Relaxed point defects in Ba3H2As4O14 (C2/c)

Each is one defect in a periodic cell, named by the atoms that it adds and removes. Nearby atoms may have rearranged, and its site needn't be the most stable one. Unless it was free, the lattice is the bulk crystal's, which may come from another functional.

As in place of one H atom (As25Ba18H11O84, charge +4), loosely relaxed in r2SCAN:
138
Lattice="-12.057 0 0.0506 -6.0285 12.5416 0.0253 4.0553 0 -13.8091" pbc="T T T"
As -7.957 9.642 -13.751
O -0.392 6.017 -13.714
O -6.322 1.967 -13.611
As -2.018 2.27 -13.637
As -8.012 6.557 -13.443
O -6.454 10.24 -13.362
As -1.887 10.68 -13.407
O -3.168 6.192 -13.258
O -9.136 1.981 -13.124
Ba 1.286 4.081 -13.053
O -9.328 10.291 -13.05
Ba -4.682 8.324 -13.021
Ba -10.99 12.322 -12.922
O -2.495 3.525 -12.697
O -2.162 0.789 -12.647
O -7.902 8.064 -12.576
O -1.938 9.123 -12.426
O -8.1 5.273 -12.178
O -13.686 11.907 -12.245
O 0.565 0.635 -11.979
O -5.368 4.878 -11.678
O -11.325 8.843 -11.733
As -0.956 0.472 -11.343
As -12.856 8.761 -11.101
As -6.885 4.789 -11.013
O -5.112 1.668 -10.797
O -11.185 5.721 -10.751
O -4.987 10.128 -10.778
H -5.817 10.672 -10.816
H -5.841 2.338 -10.693
H -11.917 6.394 -10.619
O -7.388 11.601 -10.549
Ba -9.071 0.952 -10.359
O -1.247 7.339 -10.402
O 1.131 3.096 -10.295
O -7.327 3.33 -10.342
O -4.846 7.458 -10.252
O -1.175 1.748 -10.175
H -0.329 2.304 -10.196
Ba -3.051 5.22 -10.23
O -10.871 11.594 -10.237
Ba -9.132 9.409 -10.124
H -12.303 10.656 -9.987
H -6.188 6.593 -9.858
O -13.032 9.983 -9.869
O -6.991 5.984 -9.755
As -5.265 0.488 -9.515
As -11.281 4.539 -9.469
As -5.194 8.925 -9.523
O -6.794 0.579 -8.882
O -6.707 9.088 -8.864
O -0.731 4.639 -8.834
O -4.387 3.641 -8.394
O -10.347 7.724 -8.396
O -4.091 0.845 -8.286
O -10.027 4.918 -8.325
O -3.962 9.245 -8.346
O -4.24 12.066 -8.271
Ba -1.096 0.008 -7.703
Ba -7.159 4.155 -7.608
O -2.81 6.275 -7.564
Ba -13.093 8.318 -7.581
O -8.729 1.988 -7.411
O -8.764 10.435 -7.446
As -4.087 2.404 -7.303
As -10.043 6.474 -7.322
As -3.994 10.73 -7.277
O -11.553 10.424 -7.066
O -5.609 6.233 -6.985
O 0.503 1.991 -6.903
O -2.565 2.187 -6.662
O -8.513 6.301 -6.684
O -14.544 10.486 -6.555
As -9.994 1.752 -6.356
As -4.044 6.102 -6.449
As -10.047 10.276 -6.373
Ba -6.908 0.003 -6.263
O -5.38 2.313 -6.214
Ba -0.973 4.286 -6.157
O -11.307 6.336 -6.232
Ba -7.013 8.474 -6.203
O -5.3 10.59 -6.231
O -9.907 3.415 -5.354
O -3.64 4.894 -5.357
O -4.056 7.644 -5.403
O -10.117 11.827 -5.371
O -9.735 9.03 -5.3
O -9.576 0.661 -5.148
O -7.344 12.108 -4.99
O -13.316 7.769 -4.935
As -2.753 7.888 -4.31
As -8.829 12.21 -4.26
O -7.097 6.726 -3.913
O -12.97 10.659 -3.903
O -0.925 2.648 -3.839
O -7.563 2.929 -3.791
As -9.224 3.569 -3.832
H -1.644 1.966 -3.711
H -7.763 6.04 -3.689
H -14.228 9.969 -3.713
O -3.158 1.075 -3.46
Ba -4.693 3.371 -3.51
O -15.105 9.42 -3.507
Ba -5.127 11.57 -3.509
Ba -10.992 7.471 -3.418
O -6.755 9.351 -3.436
O -6.429 0.822 -3.326
O -12.773 5.281 -3.277
O -9.33 5.061 -3.163
H -8.198 10.302 -3.171
H -2.096 6.163 -3.042
O -2.906 6.775 -2.994
O -8.917 10.978 -3.02
O -9.554 2.236 -2.668
As -7.88 1.562 -2.609
As -7.159 7.94 -2.642
As -12.749 11.706 -2.648
As -13.127 3.839 -2.512
O -14.42 12.413 -2.263
O -2.586 3.687 -1.904
O -8.65 7.845 -1.926
O -0.215 0.631 -1.575
O -6.362 4.741 -1.645
O -5.884 7.518 -1.527
O -12.371 8.814 -1.365
O -11.901 3.449 -1.338
O -11.834 11.593 -1.3
O -7.489 1.992 -0.96
O -4.677 2.258 -0.701
Ba -9.045 12.51 -0.701
Ba -15.199 8.304 -0.585
O -16.673 10.57 -0.589
As -5.98 5.956 -0.549
O -10.651 6.41 -0.488
As -11.928 1.838 -0.414
Ba -9.041 4.332 -0.372
O -13.533 6.22 -0.323
O -7.438 10.474 -0.298

As in place of one H atom (As25Ba18H11O84, charge +2), loosely relaxed in r2SCAN:
138
Lattice="-12.057 0 0.0506 -6.0285 12.5416 0.0253 4.0553 0 -13.8091" pbc="T T T"
O -0.484 6.072 -13.682
O -6.441 2.026 -13.624
O -9.397 10.481 -13.56
O -6.545 10.303 -13.506
As -1.948 10.647 -13.395
O 2.793 1.942 -13.236
As -1.979 2.325 -13.219
O -3.292 6.132 -13.237
As -8.104 6.567 -13.172
Ba 1.152 4.09 -13.067
Ba -4.89 8.302 -13.049
Ba -11.049 12.398 -12.986
O -1.96 9.093 -12.419
O -2.205 0.838 -12.255
O -1.732 3.608 -12.215
O -8.06 4.983 -12.224
O -13.744 11.892 -12.25
O -7.942 7.835 -12.1
O 0.577 0.543 -11.921
O -11.306 8.891 -11.796
O -5.341 4.674 -11.68
As -0.88 0.4 -11.146
As -12.825 8.755 -11.136
As -6.863 4.595 -11.019
O -5.12 1.611 -10.822
O -5.091 9.983 -10.791
H -5.866 2.264 -10.675
O -11.109 5.731 -10.744
H -5.879 10.587 -10.709
H -11.859 6.392 -10.632
O -1.168 7.323 -10.431
O -7.316 11.505 -10.396
Ba -9.054 0.948 -10.346
O 1.198 3.099 -10.279
O -7.283 3.152 -10.293
Ba -3.019 5.234 -10.278
O -4.843 7.338 -10.295
O -10.858 11.525 -10.3
Ba -9.082 9.332 -10.164
H -0.16 2.234 -10.025
H -12.257 10.625 -10.008
O -0.945 1.603 -9.895
H -6.232 6.44 -9.901
O -13.002 9.963 -9.892
O -6.994 5.801 -9.771
As -5.236 0.412 -9.557
As -11.243 4.545 -9.472
As -5.221 8.775 -9.532
O -6.757 0.5 -8.903
O -0.698 4.654 -8.853
O -6.718 8.896 -8.831
O -4.286 3.603 -8.493
O -4.006 0.788 -8.391
O -10.339 7.719 -8.387
O -3.968 9.14 -8.388
O -4.281 11.948 -8.44
O -10.014 4.919 -8.298
O -2.742 6.283 -7.562
Ba -13.068 8.327 -7.583
Ba -7.066 12.485 -7.586
Ba -7.11 4.119 -7.501
O -8.74 10.369 -7.463
As -4.009 2.348 -7.421
As -3.999 10.674 -7.384
O -8.776 2.052 -7.295
As -10.044 6.472 -7.308
O -11.543 10.449 -7.073
O -5.554 6.262 -7.05
O 0.484 2.021 -6.937
O -2.506 2.152 -6.728
O -14.539 10.471 -6.679
O -8.53 6.299 -6.636
As -4.003 6.129 -6.475
As -10.033 10.26 -6.398
Ba -7.002 0.065 -6.271
O -5.303 2.253 -6.35
O -5.285 10.544 -6.31
As -10.054 1.843 -6.235
Ba -0.937 4.252 -6.196
O -11.333 6.341 -6.241
Ba -7.006 8.454 -6.167
O -3.637 4.883 -5.409
O -4.039 7.649 -5.424
O -10.032 11.81 -5.417
O -9.77 9.006 -5.318
O -9.719 0.576 -5.189
O -10.151 3.319 -5.114
O -13.341 7.903 -4.891
O -7.296 12.019 -4.936
O -7.391 3.539 -4.704
As -2.788 7.946 -4.268
As -8.8 12.154 -4.243
As -8.889 3.778 -4.033
O -1.042 2.64 -3.884
O -7.133 6.771 -3.907
O -13.512 10.906 -3.868
O -6.028 0.68 -3.795
H -7.876 6.119 -3.759
H -1.755 1.935 -3.745
Ba -4.801 3.231 -3.7
H -14.35 10.14 -3.576
O -3.077 1.054 -3.48
Ba -11.01 7.396 -3.477
Ba -5.091 11.56 -3.512
O -9.264 5.253 -3.361
O -15.282 9.374 -3.393
O -6.798 9.378 -3.371
O -12.862 5.265 -3.298
H -2.118 6.128 -3.111
H -8.167 10.291 -3.118
O -2.923 6.751 -3.022
O -8.926 10.94 -2.999
As -12.764 12.024 -2.876
O -9.013 2.673 -2.615
As -1.185 3.815 -2.609
As -7.228 7.947 -2.621
As -7.397 2.099 -2.048
O -7.949 0.34 -1.949
O -2.704 3.677 -1.947
O -8.732 7.859 -1.924
O -11.657 11.427 -1.726
O -0.25 0.618 -1.609
O -6.425 4.678 -1.57
O -5.983 7.495 -1.49
O -12.331 8.763 -1.519
O -12.021 3.437 -1.377
Ba -3.036 0.013 -0.732
O -4.897 2.051 -0.59
Ba -15.192 8.307 -0.625
O -16.753 10.563 -0.601
Ba -9.35 4.491 -0.506
As -6.073 5.939 -0.507
As -12.027 10.068 -0.52
As -12.028 1.844 -0.449
O -10.824 6.523 -0.377
O -7.516 10.452 -0.251
O -7.622 2.266 -0.2
O -13.632 6.263 -0.079

As in place of one H atom (As25Ba18H11O84, charge +3, atomic moments summing to 0.9 μB), loosely relaxed in r2SCAN:
138
Lattice="-12.057 0 0.0506 -6.0285 12.5416 0.0253 4.0553 0 -13.8091" pbc="T T T"
As -2.126 2.234 -13.685
O -0.401 6.066 -13.675
O -6.422 2.008 -13.591
As -8.007 6.595 -13.41
O -6.448 10.309 -13.412
As -1.912 10.661 -13.377
O 2.817 1.882 -13.172
O -3.175 6.223 -13.212
Ba 1.236 4.078 -13.086
Ba -4.757 8.311 -13.062
O -9.341 10.317 -13.093
Ba -10.975 12.39 -13.025
O -2.476 3.502 -12.671
O -2.174 0.76 -12.608
O -7.866 8.087 -12.565
O -1.955 9.098 -12.412
O -8.111 5.271 -12.156
O -13.666 11.885 -12.223
O 0.561 0.596 -11.964
O -11.318 8.8 -11.762
O -5.382 4.801 -11.654
As -0.97 0.45 -11.341
As -12.844 8.724 -11.118
As -6.908 4.753 -11.005
O -5.134 1.664 -10.819
O -11.199 5.679 -10.759
O -5.009 10.05 -10.82
H -5.805 10.647 -10.788
H -5.864 2.329 -10.704
H -11.926 6.359 -10.618
Ba -9.074 0.899 -10.452
O -7.364 11.578 -10.517
O -1.226 7.305 -10.404
O 1.171 3.059 -10.283
O -7.368 3.298 -10.331
Ba -3.022 5.15 -10.29
O -4.812 7.39 -10.285
O -10.897 11.581 -10.28
H -0.322 2.272 -10.195
Ba -9.094 9.414 -10.208
O -1.16 1.718 -10.148
H -12.275 10.627 -10.019
O -13 9.947 -9.885
H -6.183 6.526 -9.836
O -6.984 5.928 -9.722
As -5.179 8.851 -9.559
As -5.279 0.473 -9.548
As -11.25 4.506 -9.472
O -6.795 0.588 -8.879
O -6.686 8.993 -8.883
O -0.686 4.573 -8.798
O -4.318 11.967 -8.521
O -4.382 3.612 -8.433
O -10.297 7.702 -8.441
O -3.95 9.183 -8.373
O -4.084 0.811 -8.325
O -9.983 4.893 -8.343
Ba -7.041 12.535 -7.663
Ba -7.136 4.084 -7.595
Ba -13.083 8.283 -7.615
O -2.78 6.207 -7.539
O -8.684 10.417 -7.488
As -4.036 2.376 -7.355
As -9.998 6.465 -7.351
As -3.976 10.747 -7.422
O -8.641 1.834 -7.073
O -11.478 10.335 -7.099
O -5.59 6.146 -6.964
O -2.484 2.189 -6.773
O -8.471 6.289 -6.704
O -14.504 10.607 -6.72
As -4.022 6.034 -6.43
As -9.961 10.227 -6.418
O 0.635 1.646 -6.339
O -11.284 6.332 -6.282
O -5.223 10.652 -6.297
O -5.292 2.277 -6.228
Ba -6.921 8.467 -6.214
Ba -12.763 12.484 -6.2
Ba -0.949 4.286 -6.118
As -9.835 1.867 -5.929
O -9.88 3.607 -5.372
O -4.054 7.599 -5.421
O -10.063 11.78 -5.421
O -3.618 4.838 -5.322
O -9.633 8.994 -5.335
O -13.327 7.744 -4.977
O -7.324 12.062 -4.967
O -9.252 0.935 -4.541
As -2.756 7.895 -4.328
As -8.819 12.181 -4.263
O -7.637 3.098 -3.871
O -6.957 6.813 -3.917
O -12.994 10.599 -3.879
O -0.985 2.668 -3.789
As -9.182 3.93 -3.826
H -7.731 6.202 -3.819
H -14.119 9.991 -3.754
H -1.707 1.986 -3.681
O -15.108 9.424 -3.567
O -3.181 1.06 -3.499
Ba -4.845 3.31 -3.455
O -6.633 0.752 -3.404
O -9.185 5.511 -3.409
Ba -11.008 7.586 -3.425
O -6.726 9.423 -3.403
Ba -5.131 11.515 -3.426
O -12.758 5.29 -3.265
H -2.081 6.174 -3.058
H -8.196 10.306 -3.138
O -2.888 6.789 -3.003
O -8.944 10.958 -3.019
As -8.26 1.532 -2.9
O -9.852 2.875 -2.651
As -7.121 7.993 -2.636
As -12.944 11.705 -2.624
As -1.151 3.878 -2.541
O -14.572 12.13 -2.163
O -2.704 3.791 -1.959
O -8.633 7.923 -1.961
O -0.233 0.666 -1.608
O -6.377 4.807 -1.625
O -5.89 7.578 -1.472
O -12.367 8.821 -1.393
O -11.895 11.536 -1.346
O -12.121 3.509 -1.189
O -7.548 1.898 -0.907
O -4.719 2.246 -0.67
Ba -9.126 12.533 -0.713
Ba -15.175 8.318 -0.608
O -16.727 10.553 -0.591
As -5.991 5.999 -0.511
O -10.658 6.38 -0.475
As -12.017 1.852 -0.406
Ba -8.998 4.294 -0.356
O -13.534 6.248 -0.285
O -7.48 10.504 -0.241
As -12.017 9.813 -0.079

As in place of one H atom (As25Ba18H11O84, charge +1, atomic moments summing to 0.8 μB), loosely relaxed in r2SCAN:
138
Lattice="-12.057 0 0.0506 -6.0285 12.5416 0.0253 4.0553 0 -13.8091" pbc="T T T"
O -0.485 6.076 -13.754
O -6.545 2.053 -13.525
O -6.544 10.306 -13.532
O -9.39 10.434 -13.444
As -1.966 10.69 -13.386
O 2.7 1.919 -13.237
O -3.274 6.109 -13.235
As -8.071 6.576 -13.168
Ba 1.157 4.108 -13.057
As -1.976 2.579 -13.039
Ba -4.884 8.319 -13.042
Ba -11.027 12.432 -12.999
O -1.969 9.119 -12.421
O -8.02 4.975 -12.25
O -2.174 0.906 -12.192
O -13.726 11.91 -12.226
O -7.837 7.815 -12.074
O 0.608 0.469 -11.862
O -1.309 3.596 -11.837
O -11.315 8.866 -11.803
O -5.301 4.66 -11.712
As -0.882 0.402 -11.131
As -12.835 8.76 -11.144
As -6.822 4.574 -11.048
O -5.097 1.615 -10.823
O -5.135 9.975 -10.781
H -5.867 2.249 -10.689
O -11.061 5.761 -10.723
H -5.918 10.601 -10.673
H -11.827 6.397 -10.628
O -1.185 7.332 -10.434
O -7.306 11.49 -10.377
Ba -9.077 0.942 -10.343
O -7.249 3.133 -10.323
Ba -2.975 5.215 -10.257
O -4.829 7.332 -10.306
O -10.845 11.518 -10.309
O 1.275 3.116 -10.25
Ba -9.068 9.338 -10.195
H -0.148 2.213 -9.978
H -12.244 10.627 -10.019
H -6.194 6.424 -9.931
O -12.988 9.965 -9.893
O -0.869 1.54 -9.809
O -6.949 5.774 -9.796
As -5.215 0.409 -9.57
As -11.207 4.554 -9.468
As -5.235 8.759 -9.535
O -6.741 0.492 -8.925
O -0.65 4.693 -8.827
O -6.732 8.845 -8.829
O -4.266 3.59 -8.486
O -3.993 0.776 -8.392
O -10.316 7.731 -8.373
O -3.984 9.119 -8.384
O -4.26 11.925 -8.427
O -9.978 4.935 -8.29
Ba -13.056 8.301 -7.585
Ba -7.059 12.458 -7.569
Ba -7.104 4.113 -7.523
O -2.741 6.25 -7.532
O -8.728 10.339 -7.464
O -8.777 2.027 -7.361
As -4.002 2.334 -7.411
As -3.991 10.648 -7.374
As -10.025 6.476 -7.299
O -5.553 6.232 -7.059
O -11.529 10.434 -7.067
O 0.478 2.009 -6.973
O -2.502 2.131 -6.715
O -14.53 10.435 -6.675
O -8.514 6.301 -6.621
As -4.013 6.087 -6.455
O -5.314 2.228 -6.364
As -10.017 10.253 -6.392
Ba -7.004 0.048 -6.324
As -10.052 1.844 -6.287
O -5.275 10.531 -6.296
Ba -0.946 4.244 -6.176
O -11.32 6.348 -6.237
Ba -6.983 8.438 -6.166
O -3.667 4.845 -5.38
O -4.067 7.621 -5.421
O -9.991 11.822 -5.448
O -9.754 9.016 -5.29
O -9.711 0.592 -5.223
O -10.137 3.361 -5.235
O -13.366 7.845 -4.921
O -7.279 12.04 -4.895
O -7.399 3.564 -4.762
As -2.806 7.947 -4.283
As -8.798 12.182 -4.237
As -8.903 3.783 -4.098
O -13.301 10.739 -3.957
O -5.965 0.586 -3.863
O -1.035 2.643 -3.871
O -7.16 6.8 -3.901
H -1.767 1.952 -3.75
H -7.905 6.141 -3.763
H -14.211 10.134 -3.675
Ba -4.884 3.21 -3.639
O -3.088 1.089 -3.494
Ba -11.039 7.403 -3.469
Ba -5.06 11.597 -3.484
O -9.274 5.262 -3.42
O -15.251 9.406 -3.45
O -6.821 9.42 -3.368
O -12.873 5.275 -3.284
H -2.137 6.141 -3.105
H -8.206 10.331 -3.088
O -2.933 6.774 -3.013
O -8.963 10.984 -2.98
As -12.769 11.976 -2.951
O -9.114 2.656 -2.744
As -1.216 3.823 -2.606
As -7.257 7.986 -2.629
O -8.131 0.181 -2.216
As -7.551 1.98 -2.042
O -2.741 3.694 -1.963
O -8.758 7.897 -1.927
O -0.267 0.632 -1.594
O -6.476 4.732 -1.633
O -11.761 11.514 -1.643
O -6.021 7.546 -1.483
O -12.365 8.814 -1.532
O -12.078 3.451 -1.345
Ba -3.141 0.076 -0.692
Ba -9.342 4.433 -0.554
As -6.085 5.96 -0.551
Ba -15.201 8.336 -0.649
O -16.781 10.586 -0.605
As -12.054 10.093 -0.5
As -12.094 1.851 -0.416
O -7.941 2.066 -0.381
O -4.861 2.235 -0.408
O -10.819 6.522 -0.412
O -7.55 10.518 -0.212
O -13.624 6.328 -0.038
